Relaxed point defects in Ga27As26N (P1)

Each is one defect in a periodic cell, named by the atoms that it adds and removes. Nearby atoms may have rearranged, and its site needn't be the most stable one. Unless it was free, the lattice is the bulk crystal's, which may come from another functional.

One interstitial H atom (As52Ga54HN2, charge +1), relaxed in r2SCAN:
109
Lattice="-13.7641 0.0009 0.0008 -5.7343 13.1309 0.0014 -1.1456 -5.3132 -13.2646" pbc="T T T"
Ga -8.037 -5.294 -13.262
Ga -1.149 -5.296 -13.251
As -13.781 5.424 -12.861
As -6.905 5.42 -12.861
Ga -18.355 4.673 -12.768
Ga -11.469 4.672 -12.764
As -11.473 2.26 -12.382
As -4.609 2.259 -12.385
Ga -16.075 1.445 -12.266
Ga -9.18 1.44 -12.263
Ga -13.741 -1.756 -11.772
Ga -6.878 -1.772 -11.753
As -16.036 -0.944 -11.8
As -9.192 -0.937 -11.741
As -13.77 -4.171 -11.411
As -6.874 -4.178 -11.425
Ga -17.194 8.211 -11.299
Ga -10.291 8.206 -11.302
As -17.2 5.784 -10.919
As -10.316 5.782 -10.914
Ga -14.941 4.91 -10.758
Ga -8.054 4.896 -10.752
As -14.977 2.479 -10.366
Ga -12.67 1.756 -10.318
Ga -5.759 1.771 -10.28
As -8.089 2.459 -10.344
As -5.601 -0.651 -9.953
As -12.723 -0.629 -9.864
Ga -10.38 -1.282 -9.569
Ga -3.205 -1.316 -9.542
As -10.321 -3.767 -9.429
Ga -13.793 8.453 -9.361
As -9.129 9.331 -9.433
Ga -6.872 8.423 -9.313
As -13.775 6.041 -8.952
As -6.863 5.997 -8.944
Ga -18.317 5.203 -8.834
Ga -11.471 5.237 -8.842
As -11.524 2.819 -8.451
As -4.525 2.763 -8.448
Ga -16.06 1.677 -8.277
Ga -9.331 1.79 -8.29
N -2.295 -0.363 -7.977
N -9.62 -0.221 -7.993
Ga -14.127 -1.039 -7.871
H -8.656 -0.573 -7.925
Ga -6.341 -1.365 -7.83
As -12.607 9.477 -7.486
As -19.566 9.64 -7.502
Ga -10.259 8.707 -7.372
Ga -17.252 8.805 -7.385
As -10.324 6.312 -6.988
As -17.249 6.383 -6.998
Ga -14.974 5.52 -6.897
Ga -8.046 5.457 -6.888
As -8.089 3.023 -6.52
As -14.988 3.081 -6.519
Ga -12.679 2.374 -6.352
Ga -5.754 2.354 -6.4
Ga -10.394 -0.757 -6.169
Ga -3.206 -0.802 -6.199
As -12.732 -0.043 -6.092
As -5.598 -0.055 -6.007
As -9.141 9.926 -5.591
As -16.061 9.956 -5.606
Ga -13.808 9.048 -5.396
Ga -6.89 9.023 -5.418
As -13.806 6.622 -5.047
As -6.913 6.607 -5.045
Ga -4.607 5.848 -4.903
Ga -11.494 5.855 -4.899
As -11.487 3.447 -4.518
As -4.608 3.437 -4.53
Ga -9.184 2.649 -4.372
Ga -2.302 2.653 -4.378
As -9.203 0.221 -4.199
As -2.277 0.229 -4.148
Ga -6.891 -0.588 -3.964
Ga -13.748 -0.563 -3.935
As -12.63 10.149 -3.573
As -5.747 10.155 -3.576
Ga -17.199 9.411 -3.481
Ga -10.312 9.41 -3.479
As -17.212 6.988 -3.087
As -10.333 6.991 -3.086
Ga -14.933 6.151 -2.935
Ga -8.053 6.153 -2.94
As -14.93 3.752 -2.51
As -8.051 3.755 -2.509
Ga -12.627 2.948 -2.42
Ga -5.758 2.952 -2.438
As -12.614 0.529 -2.084
As -5.764 0.53 -2.108
Ga -10.314 -0.269 -2.037
Ga -3.458 -0.269 -2.038
As -16.055 10.468 -1.606
As -9.178 10.47 -1.605
Ga -13.765 9.659 -1.464
Ga -6.881 9.66 -1.473
As -13.779 7.254 -1.094
As -6.902 7.253 -1.095
Ga -11.472 6.491 -0.976
Ga -4.597 6.486 -0.985
As -11.461 4.073 -0.591
As -4.609 4.069 -0.591
Ga -9.17 3.262 -0.384
Ga -2.314 3.26 -0.399
As -9.177 0.838 -0.155
As -2.298 0.838 -0.166

One interstitial H atom (As52Ga54HN2, charge -1), loosely relaxed in r2SCAN:
109
Lattice="-13.7641 0.0009 0.0008 -5.7343 13.1309 0.0014 -1.1456 -5.3132 -13.2646" pbc="T T T"
As -13.776 5.413 -12.865
As -6.898 5.419 -12.867
Ga -18.354 4.646 -12.772
Ga -11.46 4.658 -12.769
As -11.463 2.249 -12.39
As -4.591 2.236 -12.394
Ga -16.057 1.43 -12.267
Ga -9.174 1.392 -12.25
Ga -13.768 -1.744 -11.762
As -16.086 -0.954 -11.774
Ga -6.904 -1.744 -11.722
As -9.232 -0.97 -11.676
As -13.771 -4.173 -11.424
As -6.889 -4.178 -11.422
Ga -17.198 8.167 -11.329
Ga -10.312 8.207 -11.303
As -17.211 5.749 -10.923
As -10.314 5.775 -10.914
Ga -14.938 4.901 -10.758
Ga -8.048 4.899 -10.761
As -14.96 2.471 -10.362
As -8.064 2.472 -10.369
Ga -12.646 1.738 -10.315
Ga -5.756 1.725 -10.306
As -12.699 -0.638 -9.884
As -5.744 -0.661 -9.841
Ga -3.33 -1.298 -9.515
As -16.032 9.265 -9.484
As -9.152 9.338 -9.437
Ga -10.347 -1.367 -9.304
Ga -13.768 8.408 -9.328
Ga -6.877 8.444 -9.312
As -6.864 6.013 -8.952
As -13.736 5.989 -8.946
Ga -18.322 5.187 -8.826
Ga -11.428 5.167 -8.827
As -11.416 2.735 -8.45
As -4.552 2.752 -8.451
Ga -16.091 1.673 -8.282
Ga -9.155 1.681 -8.281
N -2.346 -0.36 -7.984
N -9.119 -0.302 -7.994
Ga -14.14 -0.998 -7.887
Ga -7.239 -0.999 -7.889
H -11.079 -1.707 -7.785
As -12.705 9.645 -7.516
As -19.538 9.662 -7.518
Ga -17.21 8.811 -7.396
Ga -10.383 8.809 -7.4
As -17.241 6.369 -7.002
As -10.349 6.375 -7.007
Ga -14.966 5.494 -6.902
Ga -8.066 5.501 -6.894
As -14.973 3.059 -6.531
As -8.076 3.068 -6.52
Ga -10.346 -0.923 -6.433
Ga -12.654 2.348 -6.373
Ga -5.764 2.332 -6.374
Ga -3.341 -0.789 -6.245
As -12.697 -0.051 -6.094
As -5.755 -0.085 -6.122
As -9.163 9.934 -5.616
Ga -6.896 9.04 -5.451
As -16.042 9.873 -5.541
Ga -13.787 9.008 -5.422
As -13.789 6.591 -5.049
As -6.908 6.621 -5.049
Ga -11.479 5.837 -4.912
Ga -4.604 5.838 -4.912
As -11.468 3.433 -4.534
As -4.595 3.43 -4.526
Ga -16.054 2.634 -4.384
Ga -9.171 2.595 -4.383
As -9.233 0.167 -4.282
As -2.319 0.207 -4.19
Ga -13.766 -0.562 -3.97
Ga -6.908 -0.569 -4.003
As -12.63 10.147 -3.59
As -5.75 10.149 -3.585
Ga -17.199 9.38 -3.455
Ga -10.316 9.411 -3.495
As -17.214 6.962 -3.08
As -10.322 6.985 -3.099
Ga -14.926 6.138 -2.939
Ga -8.042 6.138 -2.941
As -14.924 3.737 -2.509
As -8.054 3.734 -2.51
Ga -12.616 2.939 -2.439
Ga -5.754 2.936 -2.434
Ga -10.295 -0.265 -2.097
Ga -3.462 -0.274 -2.055
As -12.617 0.517 -2.106
As -5.77 0.511 -2.12
As -16.055 10.469 -1.601
As -9.175 10.461 -1.614
Ga -13.76 9.655 -1.48
Ga -6.878 9.65 -1.477
As -13.768 7.246 -1.1
As -6.895 7.238 -1.09
Ga -11.461 6.474 -0.987
Ga -4.592 6.453 -0.982
As -4.62 4.045 -0.574
As -11.47 4.059 -0.592
Ga -2.322 3.249 -0.397
Ga -9.161 3.267 -0.358
As -9.184 0.827 -0.182
As -2.303 0.821 -0.172
Ga -13.765 0.018 -0.001
Ga -6.892 0.014 0.001

One interstitial H atom (As52Ga54HN2, atomic moments summing to 0.5 μB), relaxed in r2SCAN:
109
Lattice="-13.7641 0.0009 0.0008 -5.7343 13.1309 0.0014 -1.1456 -5.3132 -13.2646" pbc="T T T"
Ga -8.021 -5.292 -13.251
Ga -14.904 -5.296 -13.249
As -13.774 5.421 -12.861
As -6.901 5.417 -12.861
Ga -18.35 4.666 -12.767
Ga -11.461 4.671 -12.762
As -11.471 2.259 -12.381
As -4.611 2.255 -12.377
Ga -16.077 1.437 -12.269
Ga -9.177 1.434 -12.257
Ga -13.746 -1.755 -11.785
As -16.036 -0.951 -11.801
Ga -6.845 -1.747 -11.719
As -9.184 -0.942 -11.733
As -13.758 -4.172 -11.413
As -6.873 -4.167 -11.411
Ga -17.179 8.213 -11.289
Ga -10.29 8.212 -11.291
As -17.198 5.784 -10.918
As -10.306 5.782 -10.912
Ga -14.938 4.911 -10.758
Ga -8.045 4.886 -10.748
As -14.987 2.48 -10.366
Ga -5.759 1.72 -10.274
Ga -12.681 1.757 -10.32
As -8.087 2.453 -10.338
As -5.585 -0.676 -9.897
As -12.746 -0.628 -9.874
Ga -10.41 -1.268 -9.571
Ga -3.228 -1.311 -9.537
As -10.309 -3.754 -9.426
As -9.121 9.33 -9.427
Ga -6.869 8.421 -9.316
Ga -13.77 8.476 -9.318
As -13.778 6.053 -8.954
As -6.855 5.994 -8.941
Ga -18.31 5.193 -8.83
Ga -11.475 5.251 -8.842
As -11.544 2.841 -8.459
As -4.54 2.755 -8.444
Ga -16.077 1.673 -8.274
Ga -9.361 1.804 -8.293
N -2.297 -0.364 -7.975
N -9.722 -0.181 -8.001
Ga -14.135 -1.038 -7.87
H -8.733 -0.537 -7.947
Ga -6.732 -1.226 -7.846
As -12.558 9.508 -7.485
As -19.564 9.638 -7.502
Ga -10.265 8.708 -7.371
Ga -17.245 8.811 -7.386
As -10.308 6.308 -6.991
As -17.242 6.384 -6.997
Ga -8.041 5.437 -6.887
Ga -14.964 5.52 -6.895
As -8.078 3.007 -6.524
As -14.991 3.08 -6.521
Ga -5.749 2.301 -6.382
Ga -12.682 2.369 -6.356
Ga -3.223 -0.799 -6.202
Ga -10.412 -0.748 -6.179
As -5.579 -0.096 -6.052
As -12.749 -0.046 -6.079
As -9.13 9.924 -5.596
As -16.045 9.96 -5.611
Ga -6.887 9.022 -5.414
Ga -13.776 9.051 -5.433
As -13.795 6.626 -5.046
As -6.908 6.603 -5.049
Ga -11.485 5.849 -4.907
Ga -4.602 5.842 -4.903
As -11.48 3.438 -4.523
As -4.603 3.432 -4.533
Ga -9.175 2.634 -4.378
Ga -2.297 2.644 -4.376
As -9.182 0.207 -4.211
As -2.272 0.22 -4.143
Ga -6.846 -0.576 -4
Ga -13.75 -0.561 -3.92
As -12.624 10.156 -3.582
As -5.735 10.152 -3.571
Ga -17.184 9.411 -3.489
Ga -10.308 9.412 -3.49
As -17.202 6.986 -3.091
As -10.325 6.989 -3.091
Ga -14.92 6.15 -2.937
Ga -8.044 6.147 -2.94
As -14.92 3.749 -2.512
As -8.04 3.747 -2.514
Ga -12.616 2.944 -2.425
Ga -5.742 2.946 -2.436
As -12.593 0.524 -2.079
As -5.755 0.524 -2.104
Ga -10.285 -0.267 -2.044
Ga -3.449 -0.268 -2.034
As -16.049 10.469 -1.605
As -9.175 10.468 -1.606
Ga -13.756 9.661 -1.474
Ga -6.88 9.654 -1.473
As -6.895 7.246 -1.092
As -13.772 7.254 -1.092
Ga -11.464 6.488 -0.98
Ga -4.587 6.482 -0.985
As -11.449 4.071 -0.596
As -4.605 4.066 -0.586
Ga -9.155 3.263 -0.383
Ga -2.308 3.261 -0.4
As -2.293 0.836 -0.158
As -9.163 0.836 -0.15
